Relaxed structures from a DFT study of a free-standing (010) film of 6 cation layers cut from monoclinic (P21/c) Hf0.5Zr0.5O2; Hf and Zr in alternate planes, with 2 × (O replaced by NH) on each face per 27 Å² cell

They can include metastable forms, forms that only their symmetry keeps from distorting, and reference structures, such as a clean host or a free molecule. Many lattices were held, and may come from another functional. Learned potentials proposed many of the starting structures, and made any amorphous part.

A film (4 H, 6 Hf, 4 N, 20 O and 6 Zr atoms), relaxed in r2SCAN+rVV10:
40
Lattice="5.1073 0 0 0.8419 5.2008 0 0 0 30.8" pbc="T T F"
H 2.901 4.749 7.008
H 3.307 0.562 7.202
N 2.623 0.01 7.721
O 5.458 2.541 7.98
Zr 1.378 1.313 9.159
Hf 4.517 3.839 9.185
N 0.838 5.166 9.835
O 2.954 2.581 9.919
O 3.416 5.143 10.531
O 5.524 2.638 10.634
Zr 4.017 1.193 11.443
Hf 1.883 3.963 11.457
O 0.618 0.578 12.386
O 3.194 2.736 12.613
O 3.135 0.188 13.065
O 0.834 3.355 13.129
Zr 1.706 1.569 13.887
Hf 4.33 3.785 14.317
O 5.052 1.827 14.935
O 2.727 2.791 15.345
O 2.3 0.166 15.461
O 5.491 4.411 15.836
Zr 3.905 1.186 16.48
Hf 2.128 4.164 16.906
O 0.45 0.768 17.621
O 3.473 2.743 17.795
O 2.772 0.082 18.172
O 0.974 3.227 18.372
Zr 1.477 1.415 19.291
Hf 4.42 3.816 19.382
O 5.103 0.051 20.143
O 2.972 2.614 20.291
N 5.512 2.602 20.944
O 3.391 5.194 20.871
Hf 1.812 3.959 21.582
Zr 4.114 1.279 21.651
O 5.927 5.18 22.81
N 2.997 2.73 23.07
H 3.674 3.301 23.58
H 2.42 2.301 23.792

A film (4 H, 6 Hf, 4 N, 20 O and 6 Zr atoms), relaxed in r2SCAN+rVV10:
40
Lattice="5.1073 0 0 0.8419 5.2008 0 0 0 30.8" pbc="T T F"
H 2.934 4.812 7.001
H 3.345 0.605 7.254
N 2.641 0.046 7.741
O 5.466 2.552 7.999
Zr 1.456 1.391 9.183
Hf 4.444 3.789 9.199
N 2.938 2.59 9.917
O 5.936 5.179 9.872
O 3.417 5.157 10.532
O 5.502 2.691 10.66
Zr 3.979 1.238 11.453
Hf 1.912 3.936 11.476
O 0.623 0.609 12.34
O 3.188 2.736 12.661
O 3.116 0.183 13.066
O 0.841 3.372 13.157
Zr 1.678 1.558 13.895
Hf 4.318 3.787 14.33
O 5.027 1.816 14.932
O 2.71 2.785 15.361
O 2.283 0.161 15.464
O 5.471 4.406 15.855
Zr 3.885 1.186 16.489
Hf 2.113 4.161 16.912
O 0.441 0.776 17.618
O 3.458 2.74 17.806
O 2.759 0.082 18.172
O 0.96 3.231 18.378
Zr 1.463 1.418 19.291
Hf 4.405 3.818 19.386
O 5.087 0.055 20.142
O 2.956 2.617 20.295
N 5.496 2.605 20.945
O 3.375 5.197 20.869
Hf 1.796 3.962 21.581
Zr 4.098 1.282 21.651
O 5.91 5.182 22.809
N 2.986 2.739 23.07
H 3.667 3.314 23.57
H 2.413 2.318 23.799

A film (4 H, 6 Hf, 4 N, 20 O and 6 Zr atoms), relaxed in r2SCAN+rVV10:
40
Lattice="5.1073 0 0 0.8419 5.2008 0 0 0 30.8" pbc="T T F"
H 2.989 4.851 6.997
H 3.395 0.64 7.289
N 2.682 0.074 7.754
O 5.49 2.566 8.011
Zr 1.483 1.407 9.195
Hf 4.471 3.806 9.211
N 2.965 2.606 9.93
O 0.856 5.196 9.884
O 3.442 5.174 10.541
O 5.529 2.71 10.673
Zr 4.005 1.253 11.462
Hf 1.94 3.952 11.492
O 0.649 0.626 12.35
O 3.215 2.747 12.676
O 3.14 0.192 13.072
O 0.873 3.39 13.176
Zr 1.706 1.566 13.907
Hf 4.34 3.8 14.34
O 5.048 1.821 14.933
O 2.736 2.792 15.379
O 2.308 0.167 15.471
O 5.487 4.404 15.881
Zr 3.918 1.2 16.499
Hf 2.126 4.159 16.928
O 0.487 0.799 17.618
O 3.475 2.739 17.834
O 2.793 0.086 18.148
O 1.004 3.27 18.448
Zr 1.546 1.397 19.298
Hf 4.412 3.874 19.409
O 5.108 0.125 20.151
O 2.99 2.651 20.325
N 2.556 0.049 20.898
O 5.52 2.664 20.943
Hf 1.885 4.054 21.592
Zr 4.035 1.242 21.667
O 5.09 0.008 22.825
N 2.99 2.76 23.084
H 3.673 3.319 23.6
H 2.401 2.342 23.803

A film (4 H, 6 Hf, 4 N, 20 O and 6 Zr atoms), relaxed in r2SCAN+rVV10:
40
Lattice="5.1073 0 0 0.8419 5.2008 0 0 0 31" pbc="T T F"
H 2.969 4.856 7.019
H 3.375 0.646 7.31
N 2.662 0.081 7.775
O 5.47 2.574 8.032
Zr 1.464 1.416 9.215
Hf 4.451 3.814 9.232
O 5.102 0.003 9.906
N 2.944 2.615 9.95
O 3.425 5.182 10.568
O 5.509 2.715 10.692
Zr 3.986 1.265 11.488
Hf 1.917 3.961 11.511
O 0.628 0.633 12.376
O 3.193 2.763 12.695
O 3.122 0.212 13.109
O 0.842 3.394 13.189
Zr 1.686 1.586 13.932
Hf 4.325 3.816 14.371
O 5.038 1.846 14.976
O 2.711 2.812 15.389
O 2.295 0.189 15.516
O 5.488 4.434 15.891
Zr 3.899 1.22 16.528
Hf 2.12 4.18 16.956
O 0.44 0.78 17.681
O 3.533 2.819 17.797
O 2.768 0.133 18.228
O 1.002 3.235 18.455
Zr 1.46 1.381 19.365
Hf 4.433 3.872 19.416
O 5.098 0.096 20.232
O 2.99 2.627 20.289
O 2.546 0.012 20.907
O 5.508 2.65 20.948
Hf 1.898 3.945 21.713
Zr 4.021 1.324 21.797
N 0.009 0.012 22.965
N 2.936 2.664 22.963
H 2.915 2.681 23.979
H 0.86 5.178 23.981
